Relaxed point defects in DyNbO4 (I41/a)

Each is one defect in a periodic cell, named by the atoms that it adds and removes. Nearby atoms may have rearranged, and its site needn't be the most stable one. Unless it was free, the lattice is the bulk crystal's, which may come from another functional.

Dy in place of one O atom (Dy11Nb10O39, charge -3, atomic moments summing to 1.9 μB), loosely relaxed in r2SCAN:
60
Lattice="7.7867 2.5956 -5.4826 -2.5956 7.7867 -5.4826 7.7867 2.5956 5.4826" pbc="T T T"
O 3.986 7.805 -8.046
Nb 5.501 8.847 -7.174
Dy 7.836 6.492 -6.862
O 3.955 9.933 -6.035
O 6.704 8.203 -5.895
O 1.15 8.023 -5.797
O 9.185 9.844 -5.849
O 6.289 5.631 -5.252
O 3.883 7.309 -5.09
O 6.674 10.804 -5.059
O 11.604 10.894 -5.111
O 9 7.208 -4.983
O -1.515 7.468 -4.942
Dy 7.631 4.114 -4.345
Dy 2.687 9.094 -4.286
Dy 2.573 3.863 -4.201
Dy 7.856 9.05 -4.144
Nb -0.131 6.642 -3.994
Nb 5.207 6.534 -3.909
Nb 10.315 6.314 -3.801
Nb 10.51 11.704 -3.825
O 6.393 2.757 -3.067
O -1.114 5.112 -3.123
O 4.099 5.174 -3.065
O 11.487 7.742 -3.066
O 6.197 7.952 -3.125
O 9.372 4.729 -3.048
O 1.166 7.757 -3.046
O 9.277 10.411 -2.998
O 12.031 5.203 -2.452
O 6.699 5.434 -2.498
O 3.724 2.533 -2.425
O 1.567 5.143 -2.434
O 8.934 7.677 -2.427
O 3.701 7.755 -2.447
O 6.743 10.408 -2.335
Nb 2.61 6.454 -1.561
Nb 12.925 6.614 -1.519
Nb 2.634 1.297 -1.444
Dy 10.379 9.078 -1.361
Dy 5.105 9.165 -1.36
Dy 4.969 3.932 -1.271
Dy 7.865 3.869 -1.263
Dy 10.761 3.824 -1.25
Nb 7.778 6.745 -1.192
O 1.265 2.165 -0.474
O 9.223 5.508 -0.451
O 14.268 5.699 -0.536
O 3.849 5.63 -0.393
O 11.559 7.355 -0.45
O 6.231 7.499 -0.376
O 3.852 2.883 0.349
O 6.507 4.841 0.31
O 8.868 7.99 0.379
O 11.84 4.771 0.458
Dy 5.122 6.478 1.311
Nb 7.844 3.891 1.57
O 6.781 2.48 2.303
O 8.95 5.229 2.435
O 6.3 5.16 2.964

Dy in place of one O atom (Dy11Nb10O39, charge +2, atomic moments summing to 1 μB), loosely relaxed in r2SCAN:
60
Lattice="7.7867 2.5956 -5.4826 -2.5956 7.7867 -5.4826 7.7867 2.5956 5.4826" pbc="T T T"
O 6.605 8.073 -8.416
O 4.002 7.674 -7.993
Dy 7.888 6.505 -6.887
Nb 5.138 8.627 -6.751
O 9.136 9.835 -5.853
O 1.211 8.038 -5.827
O 6.643 8.074 -5.777
O 6.396 5.606 -5.217
O 4.009 7.488 -5.19
O 6.612 10.788 -5.102
O 11.639 10.859 -5.08
O 9.107 7.218 -4.988
O -1.396 7.477 -5.013
Dy 7.685 4.034 -4.424
Dy 2.651 3.862 -4.18
Dy 2.601 9.101 -4.21
Nb -0.068 6.493 -4.14
Dy 7.812 9.067 -4.111
Nb 5.259 6.528 -4.024
Nb 10.324 6.284 -3.925
Nb 10.514 11.695 -3.846
O 9.383 4.769 -3.056
O 4.16 5.257 -3.113
O 0.878 7.735 -3.08
O 11.387 7.665 -3.106
O 6.134 7.882 -3.054
O 6.464 2.687 -3.047
O 9.308 10.403 -3.029
O 1.617 5.161 -2.461
O 11.989 5.21 -2.461
O 6.735 5.395 -2.451
O 3.721 2.546 -2.422
O 8.791 7.663 -2.411
O 3.503 7.843 -2.441
O 6.724 10.418 -2.397
Nb 12.971 6.598 -1.553
Nb 2.646 1.262 -1.468
Nb 2.616 6.459 -1.509
Dy 10.314 8.998 -1.389
Dy 5.095 9.136 -1.372
Dy 7.9 3.755 -1.33
Dy 4.981 3.967 -1.326
Dy 10.817 3.88 -1.199
Nb 7.759 6.619 -1.222
O 1.318 2.198 -0.489
O 6.472 2.215 -0.478
O 9.217 5.518 -0.497
O 14.262 5.672 -0.54
O 3.91 5.651 -0.4
O 11.668 7.401 -0.45
O 6.424 7.556 -0.241
O 6.608 4.846 0.238
O 8.959 8.006 0.305
O 3.81 2.937 0.356
O 11.878 4.8 0.469
Dy 5.134 6.496 1.327
Nb 7.846 3.894 1.576
O 6.716 2.568 2.35
O 8.908 5.269 2.381
O 6.253 5.27 2.965

Dy in place of one O atom (Dy11Nb10O39, charge +4, atomic moments summing to 0.9 μB), loosely relaxed in r2SCAN:
60
Lattice="7.7867 2.5956 -5.4826 -2.5956 7.7867 -5.4826 7.7867 2.5956 5.4826" pbc="T T T"
O 6.579 8.134 -8.372
O 4 7.629 -7.994
Dy 7.904 6.543 -6.863
Nb 5.092 8.563 -6.732
O 1.213 8.026 -5.818
O 9.086 9.865 -5.849
O 6.598 8.076 -5.73
O 6.399 5.608 -5.208
O 3.994 7.488 -5.21
O -1.386 7.471 -5.058
O 11.611 10.845 -5.079
O 9.104 7.236 -4.97
Dy 7.709 4.027 -4.491
Dy 2.653 3.89 -4.169
Dy 2.587 9.088 -4.202
Nb -0.08 6.494 -4.143
Dy 7.808 9.074 -4.098
Nb 10.343 6.272 -3.956
Nb 5.246 6.536 -4.04
Nb 10.491 11.711 -3.865
O 6.505 2.674 -3.068
O 9.413 4.75 -3.085
O 4.217 5.242 -3.109
O 11.375 7.64 -3.084
O 0.837 7.745 -3.079
O 6.144 7.825 -3.01
O 9.302 10.432 -3.025
O 12.035 5.221 -2.475
O 3.718 2.553 -2.43
O 1.651 5.173 -2.444
O 8.742 7.75 -2.411
O 3.479 7.833 -2.44
O 6.705 10.449 -2.438
O 6.818 5.349 -2.336
Nb 2.667 1.253 -1.469
Nb 2.608 6.475 -1.457
Nb 12.964 6.629 -1.536
Dy 7.917 3.674 -1.432
Dy 10.288 8.991 -1.386
Dy 5.092 9.112 -1.361
Dy 4.96 3.958 -1.326
Dy 10.862 3.937 -1.228
Nb 7.765 6.685 -1.23
O 9.163 5.522 -0.57
O 14.259 5.668 -0.567
O 1.351 2.224 -0.506
O 6.486 2.182 -0.518
O 3.927 5.641 -0.385
O 11.663 7.426 -0.428
O 6.425 7.533 -0.194
O 3.838 2.924 0.343
O 6.726 4.72 0.251
O 8.945 7.985 0.312
O 9.091 3.064 0.352
O 11.872 4.84 0.467
Dy 5.104 6.498 1.347
Nb 7.855 3.896 1.616
O 6.766 2.564 2.349
O 8.877 5.269 2.399
O 6.277 5.263 2.947

Dy in place of one O atom (Dy11Nb10O39, charge -2, atomic moments summing to 0.9 μB), loosely relaxed in r2SCAN:
60
Lattice="7.7867 2.5956 -5.4826 -2.5956 7.7867 -5.4826 7.7867 2.5956 5.4826" pbc="T T T"
O 6.655 7.71 -8.598
O 3.997 7.782 -8.036
Nb 5.49 8.864 -7.162
Dy 7.796 6.473 -6.903
O 3.955 9.918 -6.023
O 6.708 8.206 -5.894
O 1.184 8.069 -5.793
O 9.188 9.828 -5.836
O 6.316 5.622 -5.239
O 3.903 7.305 -5.083
O 11.611 10.882 -5.11
O 9.056 7.186 -4.998
O -1.47 7.469 -4.959
O 6.676 10.818 -5.05
Dy 7.656 4.087 -4.334
Dy 2.716 9.077 -4.265
Dy 2.557 3.866 -4.2
Dy 7.824 9.093 -4.129
Nb -0.114 6.626 -3.976
Nb 10.323 6.348 -3.908
Nb 5.221 6.528 -3.917
Nb 10.513 11.696 -3.829
O 6.383 2.747 -3.056
O 9.418 4.854 -3.05
O 4.1 5.182 -3.072
O 11.426 7.692 -3.074
O 6.228 7.919 -3.099
O 1.17 7.762 -3.036
O 9.275 10.421 -2.989
O 6.703 5.415 -2.507
O 3.713 7.749 -2.46
O 8.935 7.689 -2.455
O 3.686 2.553 -2.403
O 1.545 5.152 -2.439
O 12.045 5.199 -2.434
O 6.738 10.403 -2.36
Nb 2.604 6.462 -1.576
Nb 2.622 1.281 -1.452
Nb 12.939 6.583 -1.48
Dy 5.119 9.148 -1.351
Dy 4.993 3.954 -1.315
Dy 10.355 9.091 -1.349
Dy 10.773 3.819 -1.234
Dy 7.868 3.86 -1.238
Nb 7.777 6.751 -1.227
O 1.268 2.18 -0.472
O 9.214 5.524 -0.462
O 14.284 5.683 -0.506
O 11.571 7.365 -0.453
O 3.821 5.615 -0.394
O 6.24 7.468 -0.367
O 6.473 4.804 0.32
O 3.819 2.937 0.381
O 8.87 8.01 0.359
O 11.843 4.782 0.467
Dy 5.112 6.468 1.302
Nb 7.822 3.88 1.556
O 6.792 2.466 2.322
O 8.896 5.244 2.414
O 6.247 5.155 2.97

Nb in place of one O atom (Dy10Nb11O39, charge +1), loosely relaxed in r2SCAN:
60
Lattice="7.7867 2.5956 -5.4826 -2.5956 7.7867 -5.4826 7.7867 2.5956 5.4826" pbc="T T T"
O 6.652 8.069 -8.459
O 4.102 7.745 -7.993
Nb 5.249 8.824 -6.901
Dy 7.872 6.485 -6.822
O 1.267 8.089 -5.854
O 6.636 8.143 -5.829
O 9.208 9.888 -5.839
O 1.278 5.523 -5.158
O 4.056 7.566 -5.239
O 11.698 10.793 -5.151
O 6.427 5.606 -5.121
O -1.337 7.495 -5.07
O 6.634 10.766 -5.075
O 9.145 7.27 -5.025
Dy 2.591 3.861 -4.169
Dy 7.634 3.923 -4.227
Nb -0.018 6.504 -4.167
Dy 2.6 9.118 -4.202
Nb 5.191 6.533 -4.054
Dy 7.854 9.036 -4.114
Nb 10.411 11.604 -4.038
Nb 10.301 6.336 -3.877
O 6.1 2.637 -3.177
O 4.11 5.256 -3.147
O 11.445 7.685 -3.108
O 0.946 7.771 -3.126
O 9.351 10.339 -3.063
O 6.259 7.742 -3.006
O 9.306 4.882 -2.935
O 11.974 5.207 -2.451
O 8.939 7.627 -2.473
O 3.587 7.799 -2.502
O 3.537 2.551 -2.382
O 1.597 5.18 -2.419
O 6.644 5.19 -2.423
O 14.023 7.855 -2.433
O 6.738 10.427 -2.403
Nb 2.665 6.451 -1.511
Nb 12.961 6.567 -1.509
Nb 2.566 1.287 -1.367
Dy 5.007 3.881 -1.388
Nb 7.703 6.58 -1.401
Dy 10.371 9.04 -1.407
Dy 5.143 9.113 -1.374
Dy 10.708 3.81 -1.279
Nb 7.9 3.987 -1.067
O 6.599 2.331 -0.546
O 14.258 5.633 -0.508
O 1.239 2.195 -0.373
O 3.955 5.621 -0.444
O 9.125 5.561 -0.379
O 11.692 7.435 -0.413
O 6.487 7.521 -0.245
O 3.78 2.929 0.393
O 6.511 4.792 0.364
O 11.749 4.794 0.403
Dy 5.188 6.476 1.315
Nb 7.871 3.879 1.558
O 6.756 2.529 2.338
O 8.819 5.286 2.428

Nb in place of one O atom (Dy10Nb11O39, charge +3), loosely relaxed in r2SCAN:
60
Lattice="7.7867 2.5956 -5.4826 -2.5956 7.7867 -5.4826 7.7867 2.5956 5.4826" pbc="T T T"
O 6.628 8.177 -8.394
O 4.047 7.745 -7.956
Dy 7.887 6.485 -6.878
Nb 5.2 8.744 -6.783
O 9.137 9.784 -5.887
O 1.221 8.038 -5.823
O 6.604 8.057 -5.748
O 4.02 7.562 -5.254
O 6.404 5.603 -5.165
O 6.605 10.751 -5.155
O -1.363 7.502 -5.053
O 11.637 10.909 -5.049
O 9.079 7.14 -4.926
Dy 7.693 4.02 -4.372
Dy 2.641 3.849 -4.178
Nb -0.043 6.512 -4.18
Dy 2.593 9.12 -4.178
Nb 5.228 6.58 -4.082
Dy 7.863 9.025 -4.111
Nb 10.345 6.248 -3.885
Nb 10.481 11.733 -3.84
O 4.197 5.272 -3.147
O 0.963 7.699 -3.098
O 11.366 7.685 -3.112
O 6.44 2.728 -2.957
O 9.382 4.695 -3.004
O 6.212 7.774 -2.988
O 9.347 10.388 -3.045
O 1.658 5.097 -2.452
O 11.965 5.219 -2.455
O 3.562 7.855 -2.491
O 13.986 7.932 -2.488
O 6.739 10.391 -2.455
O 3.691 2.533 -2.417
O 6.843 5.307 -2.37
O 8.814 7.7 -2.384
Nb 2.626 6.468 -1.565
Nb 2.626 1.234 -1.471
Nb 12.971 6.607 -1.549
Dy 10.347 9.026 -1.381
Dy 5.084 9.164 -1.374
Nb 7.84 3.773 -1.258
Dy 4.99 3.982 -1.343
Nb 7.712 6.687 -1.258
Dy 10.753 3.817 -1.239
O 1.3 2.172 -0.518
O 9.033 5.428 -0.497
O 14.241 5.682 -0.514
O 6.62 2.293 -0.397
O 3.911 5.694 -0.43
O 11.658 7.402 -0.439
O 6.415 7.584 -0.22
O 6.56 4.8 0.232
O 8.959 7.977 0.29
O 3.813 2.939 0.366
O 11.82 4.773 0.472
Dy 5.087 6.526 1.334
Nb 7.857 3.863 1.458
O 8.842 5.229 2.331
O 6.715 2.638 2.369

Nb in place of one O atom (Dy10Nb11O39, charge +5), loosely relaxed in r2SCAN:
60
Lattice="7.7867 2.5956 -5.4826 -2.5956 7.7867 -5.4826 7.7867 2.5956 5.4826" pbc="T T T"
O 6.563 8.253 -8.396
O 4.023 7.727 -7.902
Dy 7.881 6.538 -6.875
Nb 5.1 8.831 -6.768
O 9.094 9.711 -5.865
O 1.205 8.061 -5.846
O 6.526 8.089 -5.784
O 3.983 7.645 -5.265
O 6.427 10.769 -5.265
O 6.4 5.583 -5.25
O -1.357 7.483 -5.172
O 11.613 10.879 -5.032
O 9.045 7.091 -4.891
Dy 7.694 3.98 -4.498
Dy 2.682 3.87 -4.17
Nb -0.078 6.527 -4.196
Nb 5.209 6.568 -4.166
Dy 2.531 9.122 -4.184
Dy 7.836 8.958 -4.098
Nb 10.347 6.296 -3.822
Nb 10.52 11.702 -3.777
O 4.169 5.331 -3.152
O 0.892 7.74 -3.13
O 11.348 7.74 -3.128
O 6.124 7.769 -3.059
O 9.317 10.363 -3.054
O 6.703 2.607 -2.964
O 9.245 4.478 -2.873
O 1.659 5.101 -2.45
O 6.685 10.413 -2.55
O 3.776 2.525 -2.391
O 11.899 5.285 -2.441
O 8.798 7.589 -2.382
O 3.422 7.92 -2.418
O 6.728 5.27 -2.322
Nb 2.623 1.237 -1.513
Nb 2.64 6.439 -1.53
Nb 12.993 6.638 -1.542
Nb 7.985 3.906 -1.388
Dy 10.289 9.018 -1.367
Dy 5.088 9.087 -1.387
Dy 4.986 4.008 -1.335
Dy 10.93 3.822 -1.162
Nb 7.774 6.601 -1.148
O 14.22 5.632 -0.556
O 1.332 2.183 -0.535
O 6.54 2.426 -0.485
O 9.264 5.423 -0.493
O 3.958 5.692 -0.405
O 11.692 7.463 -0.436
O 6.41 7.525 -0.209
O 6.847 4.814 0.217
O 8.934 7.951 0.293
O 3.783 3.001 0.426
O 11.907 4.8 0.532
Dy 5.091 6.583 1.37
Nb 7.879 3.853 1.616
O 6.681 2.64 2.383
O 8.919 5.192 2.409
O 6.288 5.269 2.906

Nb in place of one O atom (Dy10Nb11O39, charge +7), loosely relaxed in r2SCAN:
60
Lattice="7.7867 2.5956 -5.4826 -2.5956 7.7867 -5.4826 7.7867 2.5956 5.4826" pbc="T T T"
O 6.628 7.874 -8.397
O 4.044 7.759 -8.072
O 6.025 10.474 -7.639
Nb 5.188 8.693 -6.965
Dy 7.893 6.541 -6.807
O 1.239 8.099 -5.963
O 3.922 5.04 -5.884
O 8.985 10.314 -5.786
O 6.457 8.008 -5.742
O 3.996 7.653 -5.358
O 9.096 7.645 -5.223
O 11.473 10.528 -5.155
O 6.5 5.425 -5.13
O -1.417 7.244 -4.98
Nb 10.021 11.518 -4.435
Dy 7.982 3.944 -4.25
Nb 5.175 6.488 -4.294
Nb 10.418 6.578 -4.316
Dy 2.582 9.116 -4.255
Dy 2.545 3.986 -4.22
Nb -0.018 6.42 -4.076
Dy 7.628 9.088 -4.105
O 4.224 5.237 -3.265
O 0.849 7.906 -3.305
O 9.439 5.363 -3.237
O 11.292 7.777 -3.179
O 9.171 10.441 -3.154
O 6.205 7.507 -3.003
O 4.242 10.052 -2.96
O 3.907 2.497 -2.742
O 1.543 5.388 -2.484
O 12.185 5.36 -2.493
O 8.671 7.98 -2.473
O 3.4 7.7 -2.399
O 6.913 4.929 -2.194
O 6.622 10.509 -2.246
Dy 10.619 4.118 -1.697
Nb 2.751 1.407 -1.509
Dy 4.89 4.004 -1.531
Nb 7.697 6.743 -1.525
Dy 10.302 9.101 -1.475
Nb 2.502 6.536 -1.291
Dy 5.067 8.917 -1.227
Nb 12.954 6.419 -1.121
O 6.45 2.298 -0.852
Nb 7.763 3.828 -0.729
O 8.946 5.459 -0.622
O 1.395 2.254 -0.401
O 3.824 5.476 -0.381
O 6.354 7.242 -0.343
O 14.092 5.336 0.038
O 3.852 2.879 0.118
O 11.581 5.074 0.088
O 8.857 7.984 0.191
O 8.909 3.099 0.627
O 6.545 4.492 0.637
Dy 5.132 6.388 1.386
Nb 7.769 3.847 2.197
O 9.018 5.293 2.547
O 6.385 4.939 3.22

Nb in place of one O atom (Dy10Nb11O39, charge -1), loosely relaxed in r2SCAN:
60
Lattice="7.7867 2.5956 -5.4826 -2.5956 7.7867 -5.4826 7.7867 2.5956 5.4826" pbc="T T T"
O 6.666 7.748 -8.578
O 4.056 7.833 -8.055
Nb 5.473 9.07 -7.232
Dy 7.773 6.518 -6.844
O 1.248 8.125 -5.874
O 6.597 8.297 -5.922
O 9.188 9.928 -5.834
O 11.659 10.729 -5.203
O 1.267 5.553 -5.075
O 6.409 5.628 -5.121
O 9.074 7.317 -5.073
O 3.911 7.405 -5.119
O -1.388 7.427 -4.978
O 6.667 10.86 -5.002
Dy 2.549 3.886 -4.179
Dy 7.687 3.951 -4.189
Dy 2.656 9.112 -4.237
Dy 7.8 9.071 -4.138
Nb 10.307 6.426 -3.964
Nb 5.131 6.505 -4.018
Nb -0.047 6.552 -4.003
Nb 10.447 11.578 -4.027
O 6.174 2.614 -3.192
O 4.108 5.181 -3.102
O 6.274 7.738 -3.055
O 11.425 7.714 -3.092
O 1.096 7.85 -3.107
O 9.299 10.376 -3.076
O 9.372 5.013 -3.028
O 3.684 7.72 -2.468
O 8.94 7.695 -2.505
O 3.561 2.567 -2.415
O 6.664 5.145 -2.411
O 1.539 5.233 -2.402
O 12.044 5.214 -2.442
O 6.734 10.424 -2.351
Nb 2.645 6.461 -1.483
Nb 2.575 1.327 -1.387
Dy 5.038 3.844 -1.375
Nb 12.962 6.511 -1.405
Nb 7.717 6.597 -1.448
Dy 10.382 9.099 -1.394
Dy 10.706 3.833 -1.324
Dy 5.177 9.071 -1.349
Nb 7.881 4 -0.957
O 6.612 2.271 -0.566
O 14.319 5.607 -0.461
O 1.236 2.206 -0.384
O 3.866 5.528 -0.407
O 9.17 5.605 -0.431
O 11.666 7.432 -0.395
O 6.403 7.399 -0.341
O 3.788 2.917 0.375
O 11.812 4.823 0.377
O 6.43 4.726 0.454
Dy 5.156 6.445 1.331
Nb 7.829 3.867 1.635
O 6.815 2.414 2.36
O 8.811 5.306 2.448
O 6.235 5.133 3.079

Nb in place of one O atom (Dy10Nb11O39, charge +2, atomic moments summing to 0.8 μB), loosely relaxed in r2SCAN:
60
Lattice="7.7867 2.5956 -5.4826 -2.5956 7.7867 -5.4826 7.7867 2.5956 5.4826" pbc="T T T"
O 6.641 8.133 -8.428
O 4.099 7.719 -7.965
Dy 7.877 6.488 -6.847
Nb 5.221 8.779 -6.831
O 1.261 8.062 -5.832
O 6.637 8.115 -5.796
O 9.194 9.863 -5.845
O 4.067 7.588 -5.249
O 6.413 5.616 -5.141
O -1.339 7.516 -5.071
O 6.629 10.753 -5.11
O 11.676 10.834 -5.118
O 9.128 7.23 -4.987
Dy 7.638 3.965 -4.296
Dy 2.597 3.855 -4.174
Nb -0.026 6.513 -4.174
Dy 2.599 9.117 -4.186
Dy 7.865 9.031 -4.105
Nb 5.209 6.551 -4.047
Nb 10.436 11.65 -3.97
Nb 10.31 6.295 -3.882
O 4.145 5.249 -3.157
O 6.223 2.654 -3.095
O 0.952 7.744 -3.105
O 11.413 7.67 -3.116
O 9.367 10.344 -3.055
O 9.324 4.793 -2.951
O 6.255 7.75 -2.98
O 11.976 5.206 -2.454
O 3.592 7.806 -2.509
O 14.002 7.886 -2.462
O 3.576 2.531 -2.395
O 1.622 5.152 -2.426
O 6.7 5.232 -2.415
O 8.894 7.627 -2.431
O 6.749 10.423 -2.423
Nb 2.649 6.46 -1.525
Nb 12.956 6.591 -1.529
Nb 2.586 1.266 -1.382
Dy 4.986 3.913 -1.377
Dy 10.354 9.027 -1.397
Dy 5.122 9.141 -1.377
Dy 10.73 3.819 -1.255
Nb 7.689 6.624 -1.337
Nb 7.892 3.91 -1.154
O 6.61 2.338 -0.496
O 14.247 5.656 -0.52
O 1.252 2.197 -0.422
O 9.096 5.496 -0.416
O 3.939 5.644 -0.441
O 11.676 7.43 -0.425
O 6.454 7.56 -0.224
O 6.534 4.814 0.29
O 9.019 8.062 0.312
O 3.78 2.918 0.38
O 11.78 4.799 0.43
Dy 5.149 6.492 1.318
Nb 7.867 3.878 1.499
O 6.754 2.567 2.335
O 8.807 5.275 2.382

Nb in place of one O atom (Dy10Nb11O39, charge +4, atomic moments summing to 1 μB), loosely relaxed in r2SCAN:
60
Lattice="7.7867 2.5956 -5.4826 -2.5956 7.7867 -5.4826 7.7867 2.5956 5.4826" pbc="T T T"
O 6.621 8.201 -8.385
O 4.053 7.745 -7.944
Dy 7.883 6.503 -6.873
Nb 5.203 8.755 -6.785
O 9.124 9.784 -5.89
O 1.227 8.029 -5.819
O 6.595 8.065 -5.743
O 4.031 7.587 -5.256
O 6.391 5.606 -5.179
O 6.553 10.761 -5.162
O -1.353 7.5 -5.078
O 11.633 10.903 -5.042
O 9.072 7.128 -4.913
Dy 7.701 4.025 -4.417
Dy 2.642 3.851 -4.184
Nb -0.044 6.516 -4.183
Dy 2.59 9.119 -4.176
Nb 5.227 6.582 -4.083
Dy 7.868 9.022 -4.11
Nb 10.342 6.246 -3.875
Nb 10.491 11.734 -3.835
O 4.196 5.273 -3.147
O 0.971 7.699 -3.102
O 11.361 7.683 -3.109
O 9.373 4.665 -3.008
O 6.228 7.753 -2.969
O 9.352 10.394 -3.047
O 6.51 2.716 -2.949
O 1.666 5.094 -2.451
O 11.967 5.223 -2.453
O 3.559 7.855 -2.491
O 13.99 7.924 -2.489
O 6.733 10.403 -2.474
O 3.697 2.533 -2.419
O 6.833 5.29 -2.371
O 8.812 7.706 -2.381
Nb 2.622 6.471 -1.565
Nb 2.637 1.225 -1.469
Nb 12.965 6.617 -1.534
Dy 10.349 9.028 -1.376
Dy 5.086 9.151 -1.365
Nb 7.82 3.789 -1.313
Dy 4.932 3.988 -1.337
Nb 7.705 6.705 -1.265
Dy 10.777 3.82 -1.249
O 1.31 2.178 -0.538
O 9.02 5.404 -0.531
O 14.229 5.67 -0.514
O 6.631 2.331 -0.406
O 3.914 5.698 -0.424
O 11.649 7.411 -0.429
O 6.409 7.571 -0.211
O 6.626 4.775 0.237
O 8.938 7.953 0.282
O 3.81 2.939 0.369
O 11.823 4.77 0.477
Dy 5.079 6.531 1.352
Nb 7.865 3.855 1.513
O 8.83 5.231 2.342
O 6.728 2.634 2.388

Nb in place of one O atom (Dy10Nb11O39, charge +6, atomic moments summing to 0.9 μB), loosely relaxed in r2SCAN:
60
Lattice="7.7867 2.5956 -5.4826 -2.5956 7.7867 -5.4826 7.7867 2.5956 5.4826" pbc="T T T"
O 6.63 7.869 -8.404
O 4.037 7.797 -8.069
O 6.002 10.47 -7.643
Nb 5.201 8.714 -6.961
Dy 7.882 6.504 -6.815
O 1.238 8.111 -5.965
O 3.922 5.037 -5.877
O 6.454 7.986 -5.751
O 9.021 10.298 -5.799
O 3.99 7.645 -5.353
O 9.086 7.619 -5.223
O 11.497 10.557 -5.175
O 6.507 5.434 -5.099
O -1.41 7.258 -4.973
Nb 10.038 11.512 -4.425
Nb 5.163 6.485 -4.288
Nb 10.408 6.575 -4.298
Dy 2.573 9.119 -4.252
Dy 7.972 3.942 -4.223
Dy 2.551 3.973 -4.211
Nb -0.015 6.422 -4.07
Dy 7.64 9.071 -4.11
O 0.854 7.9 -3.276
O 4.219 5.23 -3.247
O 9.44 5.352 -3.213
O 11.289 7.788 -3.173
O 9.205 10.407 -3.171
O 4.274 10.046 -3.061
O 6.203 7.512 -3.013
O 3.908 2.484 -2.723
O 12.181 5.326 -2.471
O 1.537 5.378 -2.485
O 8.677 7.954 -2.459
O 3.426 7.704 -2.419
O 6.904 4.93 -2.195
O 6.659 10.477 -2.246
Dy 10.591 4.095 -1.657
Nb 2.71 1.385 -1.522
Dy 4.897 4.001 -1.5
Nb 7.674 6.719 -1.53
Dy 10.301 9.107 -1.467
Nb 2.51 6.54 -1.32
Dy 5.079 8.965 -1.264
Nb 12.969 6.44 -1.152
O 6.45 2.297 -0.803
Nb 7.743 3.83 -0.652
O 8.928 5.469 -0.591
O 1.398 2.251 -0.384
O 3.803 5.486 -0.384
O 6.353 7.284 -0.356
O 14.109 5.358 0.004
O 11.579 5.052 0.112
O 3.856 2.898 0.159
O 8.875 8.003 0.213
O 9.036 3.049 0.584
O 6.414 4.587 0.614
Dy 5.125 6.408 1.375
Nb 7.761 3.86 2.048
O 9.007 5.286 2.53
O 6.352 4.957 3.233

Nb in place of one Dy atom (Dy9Nb11O40, charge +1, atomic moments summing to 0.9 μB), loosely relaxed in r2SCAN:
60
Lattice="7.7867 2.5956 -5.4826 -2.5956 7.7867 -5.4826 7.7867 2.5956 5.4826" pbc="T T T"
O 4.182 7.934 -7.883
O 5.969 10.445 -7.826
Dy 7.868 6.472 -6.844
Nb 5.165 9.105 -6.753
O 8.976 9.899 -5.885
O 4.043 4.902 -5.827
O 6.449 8.01 -5.817
O 1.147 8.073 -5.829
O 1.316 5.473 -5.165
O 3.876 7.504 -5.166
O 9.162 7.357 -5.082
O 6.4 10.615 -5.129
O 11.602 10.807 -5.083
O 6.722 5.528 -4.967
O -1.536 7.442 -4.967
Nb -0.052 6.467 -4.223
Nb 5.241 6.506 -4.223
Dy 2.677 3.889 -4.133
Nb 7.787 3.891 -4.115
Dy 7.785 9 -4.097
Dy 2.512 9.086 -4.132
Nb 10.4 6.436 -4.006
Nb 10.362 11.729 -4.008
O 6.146 2.831 -3.263
O 9.423 4.954 -3.262
O -0.881 5.212 -3.09
O 4.318 5.269 -3.146
O 0.868 7.708 -3.148
O 6.072 7.76 -3.09
O 11.397 7.803 -3.063
O 9.368 10.363 -3.065
O 3.667 2.552 -2.411
O 11.905 5.23 -2.412
O 8.798 7.634 -2.401
O 13.972 7.87 -2.375
O 6.792 10.293 -2.378
O 1.779 5.079 -2.344
O 7.006 5.12 -2.344
O 3.411 7.894 -2.345
Nb 2.571 1.27 -1.474
Nb 13.001 6.513 -1.473
Dy 10.368 3.809 -1.386
Dy 5.203 3.972 -1.385
Nb 2.596 6.486 -1.374
Dy 5.11 9.096 -1.362
Dy 10.382 9.084 -1.373
Nb 7.812 6.462 -1.274
O 1.228 2.073 -0.403
O 6.403 2.291 -0.369
O 9.169 5.492 -0.371
O 4.003 5.671 -0.402
O 14.34 5.704 -0.403
O 6.532 7.56 -0.334
O 3.868 3.011 0.343
O 11.703 4.773 0.342
O 6.577 4.956 0.354
Nb 7.786 3.891 1.367
Dy 5.193 6.569 1.386
O 6.722 2.683 2.381
O 8.85 5.101 2.381
